Relaxed point defects in AgScSe2O8 (C2/m)

Each is one defect in a periodic cell, named by the atoms that it adds and removes. Nearby atoms may have rearranged, and its site needn't be the most stable one. Unless it was free, the lattice is the bulk crystal's, which may come from another functional.

O in place of one Ag atom (Ag7O65Sc8Se16, charge -1, atomic moments summing to 1.7 μB), loosely relaxed in r2SCAN:
96
Lattice="0 -11.2207 0 -8.151 -5.6103 -7.5951 9.0208 -5.6103 -6.9963" pbc="T T T"
Se -0.559 -19.634 -12.667
Se -0.562 -14.029 -12.676
O 0.307 -18.211 -12.59
O 0.308 -15.449 -12.591
O 0.502 -12.824 -12.305
O 0.516 -9.608 -12.295
O 2.671 -11.224 -11.612
O -1.676 -14.07 -11.454
O -1.667 -19.59 -11.441
O 2.62 -16.836 -11.363
Sc 0.589 -16.829 -11.017
Sc 0.706 -11.222 -11.006
Sc 4.962 -14.078 -10.704
Sc 4.967 -8.353 -10.686
O -1.433 -16.83 -10.607
O -1.357 -11.22 -10.629
O 2.907 -13.998 -10.433
O 2.912 -8.454 -10.42
O -3.498 -18.168 -9.583
O -3.481 -15.489 -9.558
O -3.452 -12.55 -9.612
O -3.431 -9.881 -9.583
O 0.768 -18.34 -9.536
O 0.773 -15.326 -9.524
Se -2.518 -16.837 -9.363
O 0.873 -12.627 -9.401
Se -2.461 -11.226 -9.393
O 0.873 -9.817 -9.394
O 5.077 -18.138 -9.229
O 5.098 -15.475 -9.207
Se 1.773 -14.018 -9.234
O 5.103 -12.532 -9.222
Se 1.768 -8.421 -9.231
O 5.155 -9.835 -9.14
Se 6.093 -11.207 -9.005
Se 6.11 -16.818 -8.884
O -6.28 -14.05 -8.066
O -6.254 -8.305 -8.093
O -1.84 -16.855 -7.891
O -1.82 -11.248 -7.907
O 2.36 -14.104 -7.725
O 2.344 -8.319 -7.718
Ag -8.069 -11.255 -7.645
O -7.748 -5.807 -7.645
O 6.785 -11.26 -7.539
Ag 0.436 -16.816 -7.353
Ag -4.04 -14.19 -7.42
Ag -4.021 -8.331 -7.449
Ag 0.454 -11.207 -7.325
Ag 4.64 -14.007 -7.15
O -5.184 -5.508 -7.175
Ag 4.629 -8.41 -7.136
O -5.802 -11.187 -7.049
O -1.76 -14.106 -6.859
O -1.748 -8.392 -6.873
O 8.223 -5.534 -6.884
O 2.741 -11.209 -6.772
O 2.694 -5.597 -6.744
O 6.933 -8.233 -6.555
O 6.922 -14.213 -6.539
Se -5.003 -5.607 -5.575
Se -5.224 -11.227 -5.532
Se -1.029 -14.01 -5.416
Se -1.024 -8.41 -5.424
O -4.311 -12.602 -5.313
O -0.089 -12.634 -5.331
O -4.261 -9.897 -5.27
O -0.046 -9.753 -5.285
Se 3.297 -11.232 -5.247
O -0.055 -7.057 -5.248
O -4.173 -7.007 -5.227
Se 3.312 -5.619 -5.245
O -0.021 -4.108 -5.199
O -4.085 -4.309 -5.089
O 4.254 -12.582 -5.027
O 4.27 -9.9 -4.995
O 4.27 -6.972 -5.045
O 4.3 -4.295 -5.017
O -2.031 -13.965 -4.104
O 2.14 -11.239 -4.074
O -2.031 -8.43 -4.114
O 2.19 -5.624 -4.037
Sc 0.056 -11.218 -3.719
Sc 0.144 -5.607 -3.709
Sc 4.466 -8.422 -3.486
Sc 4.473 -2.815 -3.491
O -1.913 -11.204 -3.254
O -1.863 -5.583 -3.276
O 2.446 -8.4 -3.159
O 2.454 -2.857 -3.179
O 0.262 -12.807 -2.381
O 0.302 -9.711 -2.293
O 0.356 -7.052 -2.192
O 0.415 -4.225 -2.135
Se 1.283 -8.423 -1.982
Se 1.295 -2.813 -2

O in place of one Sc atom (Ag8O65Sc7Se16, charge -1), loosely relaxed in r2SCAN:
96
Lattice="0 -11.2207 0 -8.151 -5.6103 -7.5951 9.0208 -5.6103 -6.9963" pbc="T T T"
Se -0.512 -14.127 -12.888
O 0.596 -12.935 -12.914
O 0.437 -21.01 -12.772
Se -0.554 -19.685 -12.726
O 0.286 -15.579 -12.606
O 0.387 -18.334 -12.457
O -1.537 -13.953 -11.566
O -1.566 -19.805 -11.403
O 2.665 -16.84 -11.34
O 2.687 -11.225 -11.29
Sc -3.509 -13.968 -11.059
O -1.061 -11.409 -11.051
Sc 0.634 -16.839 -10.965
O 0.121 -11.177 -11.024
Sc -3.585 -8.39 -11.001
Sc 4.896 -14 -10.834
Sc 4.864 -8.479 -10.779
O -1.405 -16.849 -10.592
O 2.891 -13.986 -10.436
O 2.876 -8.484 -10.291
O -3.479 -18.094 -9.524
O -3.363 -15.403 -9.506
O 0.825 -15.337 -9.487
O -3.34 -12.475 -9.532
O 0.897 -18.187 -9.37
O -3.372 -9.763 -9.356
O 5.144 -18.166 -9.294
Se -2.451 -16.79 -9.317
O 5.156 -15.476 -9.278
O 5.131 -12.584 -9.284
Se 1.773 -13.979 -9.213
O 0.815 -12.643 -9.241
Se -2.38 -11.129 -9.185
O 5.177 -9.896 -9.236
Se 6.115 -16.829 -9.084
Se 6.122 -11.258 -9.078
O 0.686 -9.632 -9.093
Se 1.746 -8.385 -9.076
O -6.145 -14.02 -8.033
O -6.183 -8.486 -8.028
O -1.773 -16.815 -7.848
O 2.496 -14.117 -7.743
Ag -8.068 -16.783 -7.558
O 6.797 -16.83 -7.608
Ag -8.109 -11.304 -7.605
O 6.813 -11.322 -7.616
O -1.913 -11.22 -7.628
O 2.476 -8.244 -7.61
Ag -3.91 -14.042 -7.416
Ag -3.956 -8.304 -7.41
Ag 0.535 -16.758 -7.317
Ag 0.544 -11.254 -7.341
Ag 4.637 -14.031 -7.156
Ag 4.634 -8.414 -7.154
O -5.831 -11.252 -7.048
O -5.796 -5.606 -7.044
O -1.642 -14.014 -6.86
O -1.647 -8.366 -6.872
O 2.862 -11.215 -6.705
O 6.78 -8.638 -6.685
O 2.791 -5.512 -6.682
O 6.775 -13.942 -6.542
Se -5.226 -11.247 -5.544
Se -5.265 -5.612 -5.495
Se -0.994 -14.021 -5.375
Se -0.973 -8.418 -5.4
O -4.233 -6.964 -5.364
O -4.293 -12.606 -5.31
O -4.256 -9.911 -5.321
O -4.233 -4.269 -5.332
O 0.006 -12.692 -5.18
Se 3.427 -11.213 -5.187
O -0.006 -9.778 -5.244
O 0.024 -7.094 -5.177
Se 3.383 -5.578 -5.179
O -0.018 -4.149 -5.203
O 4.337 -6.93 -4.991
O 4.364 -12.575 -4.95
O 4.384 -9.879 -4.925
O 4.365 -4.261 -4.901
O -2.07 -14.015 -4.128
O -2.048 -8.441 -4.146
O 2.254 -11.219 -4.027
O 2.239 -5.599 -3.99
Sc 0.212 -11.206 -3.687
Sc 0.195 -5.606 -3.687
O -1.803 -11.215 -3.323
O -1.826 -5.643 -3.344
O 2.569 -8.378 -3.127
O 2.51 -2.807 -3.119
O 0.438 -9.72 -2.192
O 0.357 -4.103 -2.199
O 0.451 -12.63 -2.114
O 0.456 -7.043 -2.15
Se 1.418 -8.392 -1.947
Se 1.359 -2.8 -1.931

O in place of one Sc atom (Ag8O65Sc7Se16, charge -3, atomic moments summing to 1.7 μB), loosely relaxed in r2SCAN:
96
Lattice="0 -11.2207 0 -8.151 -5.6103 -7.5951 9.0208 -5.6103 -6.9963" pbc="T T T"
Ag 1.045 -11.242 -14.41
Se -0.522 -19.586 -12.893
O 0.499 -20.845 -12.769
Se -0.522 -14.039 -12.81
O 0.384 -18.169 -12.731
O 0.467 -12.761 -12.66
O 0.392 -15.437 -12.631
O -1.542 -19.504 -11.578
O -1.607 -14.031 -11.526
O 2.742 -16.959 -11.44
O 2.765 -11.417 -11.246
Sc 0.694 -16.839 -11.096
Sc -3.558 -14.051 -11.042
Sc -3.413 -8.673 -10.907
O -1.356 -16.826 -10.693
Sc 4.929 -8.465 -10.739
O 3.189 -14.337 -10.583
O 2.945 -8.523 -10.367
O -2.102 -10.434 -10.334
O 0.902 -15.319 -9.738
Se 1.888 -13.884 -9.597
O -3.227 -18.295 -9.456
O 0.899 -18.259 -9.546
O -3.393 -15.586 -9.547
O -3.624 -12.57 -9.533
Se -2.334 -16.884 -9.375
O -0.76 -12.599 -9.384
O 5.133 -18.111 -9.324
O 5.24 -12.557 -9.332
O 0.77 -9.73 -9.289
O -4.266 -9.897 -9.234
O 5.244 -9.884 -9.204
Se 1.755 -8.429 -9.204
O 5.344 -15.438 -9.148
Se 6.219 -11.234 -9.098
Se -3.043 -11.051 -9.121
Se 6.198 -16.855 -9.05
O -0.17 -12.702 -8.308
O -6.176 -13.998 -8.071
O -6.247 -8.212 -8.051
O 2.414 -14.11 -8.019
O -1.582 -16.778 -7.942
O 6.953 -11.268 -7.661
O 2.423 -8.297 -7.71
O 6.929 -17.011 -7.616
Ag -7.939 -11.142 -7.639
O -2.406 -11.111 -7.634
Ag 0.728 -16.203 -7.53
Ag -4 -14.418 -7.396
Ag 0.536 -10.794 -7.281
Ag -3.948 -8.36 -7.333
Ag 4.493 -13.971 -7.164
O -5.64 -11.156 -7.083
Ag 4.614 -8.485 -7.141
O -5.639 -5.552 -6.966
O -1.507 -8.383 -6.908
O -1.774 -14.14 -6.761
O 6.771 -13.962 -6.691
O 2.838 -5.606 -6.742
O 2.828 -11.332 -6.638
O 6.83 -8.545 -6.635
Se -5.079 -11.312 -5.567
O -4.242 -12.743 -5.394
Se -0.817 -8.333 -5.445
Se -5.148 -5.702 -5.41
Se -1.003 -13.977 -5.346
O -0.098 -12.572 -5.308
O -4.099 -7.039 -5.35
O 0.142 -6.988 -5.271
O -4.018 -10.079 -5.217
O 0.169 -9.679 -5.234
Se 3.437 -5.622 -5.238
O -4.124 -4.375 -5.157
O 0.087 -4.018 -5.167
Se 3.427 -11.313 -5.124
O 4.357 -6.985 -4.995
O 4.38 -4.274 -5.015
O 4.358 -9.941 -4.928
O 4.363 -12.642 -4.849
O -1.853 -8.381 -4.167
O -1.994 -13.992 -4.029
O 2.24 -11.231 -3.973
O 2.299 -5.588 -4.04
Sc -3.916 -8.487 -3.806
Sc 0.216 -11.196 -3.702
Sc 0.276 -5.556 -3.721
O -1.791 -11.217 -3.356
O -1.748 -5.569 -3.384
O 2.508 -8.475 -3.183
O 2.577 -2.673 -3.181
O 0.353 -12.732 -2.314
O 0.389 -9.739 -2.175
O 0.448 -7.052 -2.228
O 0.555 -4.164 -2.174
Se 1.378 -8.412 -1.983
Se 1.433 -2.745 -2

O in place of one Sc atom (Ag8O65Sc7Se16, charge -5), loosely relaxed in r2SCAN:
96
Lattice="0 -11.2207 0 -8.151 -5.6103 -7.5951 9.0208 -5.6103 -6.9963" pbc="T T T"
O 0.543 -20.741 -12.859
Se -0.539 -19.522 -12.888
Se -0.527 -14.001 -12.937
O 0.47 -12.728 -12.815
O 0.357 -18.092 -12.746
O 0.389 -15.397 -12.731
O -1.625 -13.992 -11.685
O -1.464 -19.471 -11.51
O 2.708 -16.907 -11.477
O 2.73 -11.371 -11.342
Sc 0.652 -16.719 -11.101
Sc -3.523 -13.971 -11.051
O -2.284 -10.671 -10.902
Sc -3.342 -8.829 -10.918
O -1.383 -16.787 -10.757
Sc 4.938 -14.09 -10.781
Sc 4.874 -8.518 -10.74
O 3.105 -14.203 -10.392
O 2.91 -8.492 -10.319
O 0.742 -15.119 -9.887
O -0.863 -12.095 -9.711
O -3.386 -15.527 -9.579
Se 1.61 -13.632 -9.58
O -3.534 -12.586 -9.553
O -3.28 -18.243 -9.55
O 0.963 -18.092 -9.523
Se -2.374 -16.86 -9.44
O 5.157 -18.182 -9.286
O 5.213 -12.604 -9.253
Se -2.46 -11.24 -9.277
O 5.269 -15.511 -9.182
O -3.624 -9.853 -9.164
O 5.189 -9.943 -9.22
O 0.646 -9.549 -9.237
Se 1.71 -8.325 -9.158
Se 6.176 -16.886 -9.024
Se 6.181 -11.273 -9.047
O -0.265 -12.843 -8.62
O -1.595 -16.801 -8.013
O -6.031 -14.131 -8.031
O 2.088 -13.981 -7.99
O -6.123 -8.395 -7.954
O 2.423 -8.221 -7.684
O 6.865 -16.963 -7.561
Ag 0.568 -15.911 -7.599
O -2.185 -11.231 -7.636
O 6.882 -11.248 -7.595
Ag -7.953 -11.149 -7.623
Ag -3.725 -13.825 -7.52
Ag -7.976 -5.538 -7.456
Ag 0.488 -11.139 -7.351
Ag -3.739 -8.505 -7.33
Ag 4.266 -13.939 -7.23
O -5.608 -11.267 -7.115
Ag 4.585 -8.524 -7.126
O -5.629 -5.625 -7.043
O 6.838 -8.528 -6.772
O -1.407 -8.335 -6.815
O 2.556 -5.598 -6.68
O -1.662 -14.265 -6.646
O 6.677 -13.907 -6.638
O 2.824 -11.263 -6.646
Se -5.095 -11.31 -5.579
Se -5.154 -5.698 -5.484
O -4.112 -7.037 -5.354
O -4.227 -12.713 -5.316
Se -0.815 -8.444 -5.318
Se 3.326 -5.595 -5.254
Se -0.969 -14.088 -5.199
O -4.071 -10.048 -5.24
O 0.116 -9.832 -5.175
O -4.156 -4.353 -5.218
O 4.211 -4.189 -5.171
O -0.033 -12.718 -5.117
Se 3.453 -11.311 -5.142
O 4.265 -6.962 -5.09
O 0.206 -7.164 -5.009
O 0.099 -4.137 -4.999
O 4.372 -12.655 -4.926
O 4.363 -9.932 -4.915
O -1.929 -8.484 -4.107
O 2.281 -11.288 -3.963
O -2.023 -14.072 -3.931
O 2.326 -5.587 -3.927
Sc 0.278 -11.271 -3.627
Sc 0.307 -5.657 -3.59
O -1.744 -11.28 -3.269
O -1.742 -5.649 -3.296
O 2.521 -8.476 -3.173
O 2.642 -2.825 -3.08
O 0.499 -12.753 -2.159
O 0.443 -9.774 -2.126
O 0.555 -4.201 -2.083
O 0.511 -7.101 -2.049
Se 1.461 -8.469 -1.912
Se 1.516 -2.832 -1.891

O in place of one Sc atom (Ag8O65Sc7Se16, charge -2, atomic moments summing to 0.7 μB), loosely relaxed in r2SCAN:
96
Lattice="0 -11.2207 0 -8.151 -5.6103 -7.5951 9.0208 -5.6103 -6.9963" pbc="T T T"
Ag 0.935 -11.21 -14.501
O 0.669 -20.63 -13.061
O 0.657 -12.973 -13.046
Se -0.537 -19.54 -12.926
Se -0.511 -14.103 -12.912
O 0.24 -18.084 -12.645
O 0.323 -15.52 -12.608
O -1.361 -11.238 -12.015
O -1.502 -19.741 -11.572
O -1.499 -13.922 -11.573
O -0.264 -11.161 -11.464
O 2.635 -16.858 -11.322
O 2.511 -11.218 -11.33
Sc 0.581 -16.833 -10.985
Sc -3.477 -13.966 -11.017
Sc -3.479 -8.477 -11.009
Sc 4.858 -13.959 -10.777
Sc 4.864 -8.489 -10.776
O -1.437 -16.831 -10.598
O 2.885 -13.967 -10.302
O 2.893 -8.488 -10.297
O -3.235 -12.547 -9.572
O 0.821 -18.276 -9.481
O -3.43 -18.181 -9.508
O -3.419 -15.469 -9.498
O 0.829 -15.409 -9.465
O -3.239 -9.88 -9.544
Se -2.476 -16.83 -9.311
O 5.175 -18.178 -9.244
O 5.167 -15.49 -9.239
O 0.686 -12.732 -9.214
O 5.154 -12.557 -9.223
Se -2.158 -11.214 -9.218
O 5.175 -9.878 -9.206
O 0.719 -9.721 -9.157
Se 1.694 -14.005 -9.14
Se 1.712 -8.434 -9.125
Se 6.132 -16.832 -9.036
Se 6.137 -11.226 -9.025
O -5.983 -13.976 -7.999
O -6.006 -8.443 -8.001
O -1.766 -16.838 -7.854
O 2.374 -14.174 -7.651
O 2.407 -8.214 -7.65
O 6.821 -16.835 -7.558
Ag -8.055 -11.204 -7.62
O -2.15 -11.242 -7.561
O 6.83 -11.24 -7.567
Ag -3.721 -13.663 -7.451
Ag -3.748 -8.739 -7.437
Ag 0.487 -16.832 -7.327
Ag 0.331 -11.24 -7.318
Ag 4.525 -14.026 -7.133
Ag 4.559 -8.44 -7.133
O -5.784 -11.222 -7.018
O -5.877 -5.603 -7.028
O -1.51 -14.101 -6.823
O -1.519 -8.381 -6.824
O 6.701 -13.87 -6.693
O 6.741 -8.61 -6.685
O 2.709 -11.216 -6.635
O 2.678 -5.589 -6.638
Se -5.23 -11.228 -5.494
Se -5.371 -5.609 -5.462
Se -0.929 -14.037 -5.312
O -4.272 -12.568 -5.25
Se -0.935 -8.406 -5.314
O -4.339 -6.948 -5.292
O -4.329 -4.28 -5.285
Se 3.393 -11.225 -5.159
O -4.29 -9.878 -5.241
Se 3.351 -5.613 -5.164
O 0.013 -12.67 -5.115
O 0.032 -9.749 -5.09
O 0.043 -7.072 -5.088
O 0.064 -4.132 -5.06
O 4.344 -12.578 -4.959
O 4.302 -6.97 -5.011
O 4.311 -4.265 -4.985
O 4.356 -9.882 -4.947
O -2.071 -14.029 -4.124
O -2.076 -8.407 -4.125
O 2.286 -11.223 -3.927
O 2.275 -5.623 -3.91
Sc 0.266 -11.219 -3.586
Sc 0.245 -5.618 -3.583
O -1.764 -11.211 -3.252
O -1.793 -5.617 -3.276
O 2.575 -8.399 -3.128
O 2.573 -2.833 -3.127
O 0.503 -12.698 -2.079
O 0.484 -7.094 -2.078
O 0.494 -4.151 -2.07
O 0.53 -9.768 -2.044
Se 1.5 -8.412 -1.877
Se 1.489 -2.815 -1.886

O in place of one Sc atom (Ag8O65Sc7Se16, charge -4, atomic moments summing to 0.9 μB), loosely relaxed in r2SCAN:
96
Lattice="0 -11.2207 0 -8.151 -5.6103 -7.5951 9.0208 -5.6103 -6.9963" pbc="T T T"
Ag 0.998 -11.187 -14.43
Se -0.532 -19.542 -12.921
Se -0.531 -14.023 -12.875
O 0.482 -20.809 -12.798
O 0.398 -18.136 -12.762
O 0.384 -15.422 -12.684
O 0.456 -12.745 -12.728
O -1.545 -19.416 -11.616
O -1.626 -14.032 -11.616
O 2.725 -16.94 -11.445
O 2.764 -11.396 -11.298
Sc 0.669 -16.791 -11.109
Sc -3.535 -14.037 -11.019
Sc -3.356 -8.763 -10.867
Sc 4.892 -8.504 -10.768
O -1.367 -16.799 -10.715
O -1.987 -10.44 -10.575
O 3.126 -14.264 -10.524
O 2.919 -8.506 -10.378
O 0.82 -15.23 -9.799
O 0.903 -18.204 -9.559
O -3.418 -15.611 -9.562
Se 1.771 -13.782 -9.582
O -3.496 -12.621 -9.499
O -0.924 -12.385 -9.503
O -3.185 -18.314 -9.449
Se -2.333 -16.886 -9.386
O 5.135 -18.161 -9.331
O 5.205 -12.587 -9.314
O -3.955 -10.018 -9.288
O 0.733 -9.667 -9.265
O 5.279 -15.483 -9.203
Se -2.635 -11.174 -9.202
O 5.184 -9.92 -9.24
Se 1.738 -8.389 -9.201
Se 6.164 -16.876 -9.058
Se 6.17 -11.254 -9.087
O -0.243 -12.739 -8.416
O -1.566 -16.737 -7.963
O -6.153 -14.079 -8.031
O 2.303 -14.086 -8.011
O -6.158 -8.358 -7.967
Ag -7.98 -11.116 -7.651
O 2.44 -8.23 -7.726
O 6.853 -16.979 -7.597
Ag 0.715 -16.076 -7.56
O 6.873 -11.247 -7.635
O -2.2 -10.966 -7.636
Ag -3.922 -14.305 -7.45
Ag -3.782 -8.642 -7.353
Ag 0.449 -10.929 -7.301
Ag 4.426 -13.961 -7.177
O -5.655 -11.212 -7.099
Ag 4.6 -8.489 -7.125
O -5.675 -5.582 -7.023
O -1.431 -8.279 -6.85
O -1.743 -14.116 -6.716
O 6.764 -13.92 -6.726
O 6.836 -8.533 -6.712
O 2.753 -5.618 -6.691
O 2.776 -11.263 -6.642
Se -5.105 -11.324 -5.58
Se -5.161 -5.714 -5.478
O -4.245 -12.739 -5.385
Se -0.811 -8.376 -5.361
O -4.122 -7.056 -5.404
Se -0.996 -14.027 -5.287
O -0.028 -12.677 -5.168
O -4.058 -10.073 -5.239
O 0.113 -9.769 -5.207
Se 3.4 -5.603 -5.208
O -4.142 -4.374 -5.235
Se 3.414 -11.293 -5.143
O 0.211 -7.099 -5.071
O 0.043 -4.115 -5.141
O 4.342 -6.951 -4.967
O 4.323 -4.233 -5.046
O 4.341 -12.628 -4.904
O 4.333 -9.912 -4.935
O -1.909 -8.431 -4.136
O -2.016 -14.046 -3.99
O 2.253 -11.234 -3.956
O 2.298 -5.561 -3.975
Sc -4.009 -8.475 -3.827
Sc 0.249 -11.231 -3.648
Sc 0.282 -5.577 -3.645
O -1.771 -11.263 -3.316
O -1.76 -5.612 -3.342
O 2.52 -8.445 -3.142
O 2.637 -2.719 -3.087
O 0.48 -12.68 -2.157
O 0.377 -9.71 -2.182
O 0.531 -4.123 -2.151
O 0.481 -7.031 -2.111
Se 1.396 -8.416 -1.938
Se 1.494 -2.766 -1.91

O in place of one Se atom (Ag8O65Sc8Se15, charge -2, atomic moments summing to 1.8 μB), loosely relaxed in r2SCAN:
96
Lattice="0 -11.2207 0 -8.151 -5.6103 -7.5951 9.0208 -5.6103 -6.9963" pbc="T T T"
Ag 0.876 -16.745 -14.581
Se -0.52 -19.558 -12.642
O 0.347 -18.134 -12.562
Se -0.557 -13.992 -12.621
O 0.226 -12.535 -12.53
O 0.53 -15.215 -12.317
O 0.524 -9.576 -12.315
O 2.569 -11.308 -11.633
O -1.625 -19.503 -11.416
O -1.643 -13.99 -11.374
O 2.671 -16.914 -11.32
Sc -3.643 -19.575 -11.086
Sc -3.652 -14.002 -11.024
Sc 0.688 -16.809 -10.917
Sc 0.714 -11.185 -10.94
O -1.359 -16.735 -10.569
O -1.379 -11.088 -10.564
O 2.919 -14.049 -10.538
O 2.947 -8.553 -10.449
O -3.556 -12.375 -9.709
O 0.808 -18.403 -9.555
O -3.474 -18.078 -9.632
O 5.057 -18.081 -9.462
O -3.423 -15.424 -9.484
O 0.826 -12.746 -9.509
O 5.1 -12.483 -9.431
Se -2.489 -11.158 -9.353
O -3.373 -9.716 -9.43
Se -2.465 -16.78 -9.34
O 0.967 -15.422 -9.34
O 5.184 -15.372 -9.278
Se 1.883 -14.018 -9.268
O 0.961 -9.853 -9.296
Se 1.863 -8.438 -9.229
Se 6.023 -16.789 -9.113
Se 6.118 -11.225 -9.07
O 5.259 -9.802 -9.114
O -6.212 -13.858 -8.046
O -6.043 -8.321 -8.047
O -1.799 -16.904 -7.872
O -1.876 -11.299 -7.862
O 2.547 -13.889 -7.792
O 2.472 -8.24 -7.736
O 6.564 -16.933 -7.571
O 6.761 -11.439 -7.589
Ag -3.694 -8.627 -7.44
Ag 0.451 -16.709 -7.264
Ag 4.814 -13.963 -7.259
Ag 0.425 -11.252 -7.301
Ag 4.769 -8.222 -7.249
Ag 8.735 -16.72 -7.02
O -5.879 -11.051 -6.994
O -1.439 -14.044 -6.9
O -1.4 -8.564 -6.878
O -6.335 -5.426 -6.915
Ag -4.84 -15.026 -6.814
O 2.723 -11.09 -6.682
O 2.757 -5.445 -6.675
O 7.003 -14.149 -6.53
O 6.958 -8.588 -6.504
O -6.194 -6.326 -5.866
O -4.023 -7.533 -5.77
O -4.464 -12.819 -5.513
Se -5.211 -11.342 -5.537
Se -0.875 -13.955 -5.399
Se -0.838 -8.408 -5.359
O 0.124 -12.6 -5.25
Se 3.367 -11.191 -5.2
O -4.069 -10.203 -5.171
O 0.052 -6.994 -5.238
Se 3.39 -5.603 -5.19
O -3.777 -4.365 -5.188
O 4.291 -12.583 -5.077
O 0.21 -9.678 -5.075
O 4.276 -7.013 -5.075
O 0.127 -4.053 -5.098
O 4.378 -9.902 -4.916
O 4.422 -4.334 -4.871
O -1.888 -13.8 -4.112
O -1.904 -8.422 -4.107
Sc -4.036 -8.317 -4.06
O 2.275 -5.64 -3.971
O 2.289 -11.242 -3.947
Sc -3.974 -3.028 -3.94
Sc 0.22 -11.236 -3.656
Sc 0.222 -5.556 -3.678
O -1.76 -5.523 -3.267
O -1.751 -11.145 -3.209
O 2.459 -8.431 -3.153
O 2.484 -2.832 -3.176
O 0.402 -12.721 -2.159
O 0.331 -7.101 -2.223
O 0.444 -9.791 -2.075
O 0.493 -4.183 -2.054
Se 1.33 -8.393 -1.952
Se 1.416 -2.796 -1.911

O in place of one Se atom (Ag8O65Sc8Se15, charge -4), loosely relaxed in r2SCAN:
96
Lattice="0 -11.2207 0 -8.151 -5.6103 -7.5951 9.0208 -5.6103 -6.9963" pbc="T T T"
Se -0.463 -14.11 -12.691
Se -0.558 -19.643 -12.643
O 0.367 -15.555 -12.57
O 0.182 -9.884 -12.542
O 0.553 -18.442 -12.321
O 0.578 -12.892 -12.322
O 2.528 -10.954 -11.729
O -1.646 -14.15 -11.54
O -1.687 -19.599 -11.439
O 2.707 -16.776 -11.289
Sc 0.785 -11.226 -10.968
Sc 0.737 -16.87 -10.918
O -1.341 -11.269 -10.662
O -1.339 -16.912 -10.637
O 2.934 -13.888 -10.485
O 3.031 -8.371 -10.454
O -3.557 -10.041 -9.817
O -3.482 -15.592 -9.716
O -3.423 -18.241 -9.574
O 0.814 -15.282 -9.56
O -3.355 -12.672 -9.626
Se -2.479 -11.261 -9.468
O 0.883 -9.675 -9.522
Se -2.469 -16.89 -9.44
O 1.003 -18.235 -9.338
O 4.968 -15.567 -9.284
Se 1.856 -14.005 -9.262
O 0.933 -12.612 -9.343
O 5.058 -9.989 -9.339
O 5.179 -18.262 -9.211
Se 1.928 -8.417 -9.238
O 5.236 -12.678 -9.08
Se 5.992 -16.823 -8.986
Se 6.078 -11.255 -8.984
O -5.893 -13.98 -8.184
O -1.839 -16.763 -7.952
O -1.893 -11.066 -7.979
O -6.074 -8.486 -8.014
O 2.458 -14.164 -7.763
O 2.561 -8.511 -7.746
O 6.674 -11.045 -7.482
O 6.525 -16.76 -7.437
Ag -4.052 -15.051 -7.226
Ag 4.748 -14.137 -7.196
Ag 4.84 -8.501 -7.185
Ag 0.325 -5.653 -7.176
Ag 0.21 -11.845 -7.137
O -6.307 -5.317 -7.076
Ag 8.77 -16.804 -7.05
O -5.938 -11.33 -6.971
Ag -4.649 -6.876 -6.959
O -1.361 -13.745 -6.896
O -1.409 -8.336 -6.839
O 2.601 -11.335 -6.71
O 2.645 -5.695 -6.739
O 7.106 -8.325 -6.602
O 6.995 -13.799 -6.54
O -6.173 -4.526 -5.86
Se -5.193 -11.211 -5.532
O -2.884 -15.017 -5.357
O -4.265 -9.863 -5.41
Se -1.263 -14.16 -5.298
O -4.233 -12.535 -5.263
Se -0.833 -8.511 -5.347
Se 3.33 -5.609 -5.272
Se 3.278 -11.26 -5.243
O 0.071 -9.919 -5.228
O 4.258 -4.223 -5.153
O 4.237 -9.891 -5.117
O -3.774 -6.852 -5.07
O -0.252 -4.312 -5.138
O 0.055 -12.922 -5.006
O 4.294 -12.567 -5.013
O 0.208 -7.215 -5.043
O 4.344 -6.913 -5.038
O -1.851 -8.588 -4.056
O 2.236 -11.246 -3.965
Sc -3.959 -8.244 -3.975
O 2.258 -5.551 -4.022
Sc -3.878 -2.874 -3.876
O -1.84 -13.715 -3.723
Sc 0.132 -11.426 -3.714
Sc 0.194 -5.653 -3.662
Sc 4.497 -8.434 -3.551
Sc 4.442 -2.845 -3.505
O 2.478 -8.388 -3.304
O -1.795 -11.105 -3.07
O -1.76 -5.668 -3.126
O 2.443 -2.794 -3.143
O 0.495 -9.774 -2.181
O 0.484 -7.082 -2.088
O 0.437 -4.197 -2.097
O 0.436 -12.696 -2.019
Se 1.454 -8.446 -1.992
Se 1.374 -2.838 -1.876
Ag -0.024 -5.759 -0.024
